Relaxed structures from a DFT study of the gas-phase ligand exchange RhCl(CO)2 + Zn(C2H5)2 → Rh(C2H5)(CO)2 + Zn(C2H5)Cl

They can include metastable forms and fragments. Learned potentials proposed many of the starting structures.

The products' complex (6 C, 1 Cl, 10 H, 2 O, 1 Rh and 1 Zn atoms, singlet), relaxed in ωB97X-D3(BJ):
21
pbc="F F F"
Rh -0.736 0.103 1.668
C -1.917 1.234 2.736
O -2.611 1.925 3.309
C 0.807 1.047 2.031
O 1.768 1.639 2.201
Cl -2.627 -0.884 0.536
Zn -1.09 0.227 -0.794
C -0.568 1.023 -2.502
H -0.821 0.32 -3.314
H -1.184 1.922 -2.678
C 0.925 1.381 -2.547
H 1.196 2.104 -1.76
H 1.215 1.83 -3.513
H 1.563 0.494 -2.398
C 0.497 -1.208 0.55
H 0.15 -1.536 -0.455
H 1.528 -0.858 0.389
C 0.478 -2.445 1.457
H 0.855 -2.214 2.467
H -0.54 -2.851 1.565
H 1.113 -3.252 1.052

An intermediate (6 C, 1 Cl, 10 H, 2 O, 1 Rh and 1 Zn atoms, singlet), relaxed in ωB97X-D3(BJ):
21
pbc="F F F"
Rh 0.288 -0.266 -2.09
C -0.419 1.439 -2.023
O -0.895 2.474 -1.948
C -0.918 -0.861 -3.494
O -1.653 -1.238 -4.272
Cl 0.909 -2.542 -1.637
Zn 0.085 -1.313 0.172
C 1.699 0.293 -0.596
H 2.5 0.412 -1.354
H 2.109 -0.532 0.029
C 1.586 1.554 0.265
H 1.405 2.452 -0.344
H 0.76 1.484 0.992
H 2.51 1.733 0.84
C -0.728 -1.334 1.952
H 0.075 -1.18 2.694
H -1.134 -2.34 2.15
C -1.824 -0.273 2.131
H -1.442 0.748 1.96
H -2.253 -0.288 3.149
H -2.659 -0.423 1.427

The reactants' complex (6 C, 1 Cl, 10 H, 2 O, 1 Rh and 1 Zn atoms, singlet), relaxed in ωB97X-D3(BJ):
21
pbc="F F F"
Rh -2.165 0.814 0.873
C -3.102 2.234 0.145
O -3.656 3.108 -0.323
C -3.386 0.661 2.284
O -4.121 0.559 3.147
Cl -0.649 1.007 -0.871
Zn 1.137 -0.836 -0.501
C 0.417 -1.643 1.163
H 0.25 -2.72 0.98
H 1.203 -1.598 1.937
C -0.866 -1.047 1.741
H -1.704 -1.181 1.004
H -0.681 0.026 2.026
H -1.23 -1.52 2.667
C 2.317 -0.554 -2.047
H 3.22 -1.181 -1.941
H 1.796 -0.943 -2.942
C 2.724 0.908 -2.29
H 3.29 1.323 -1.438
H 1.845 1.557 -2.431
H 3.361 1.026 -3.185
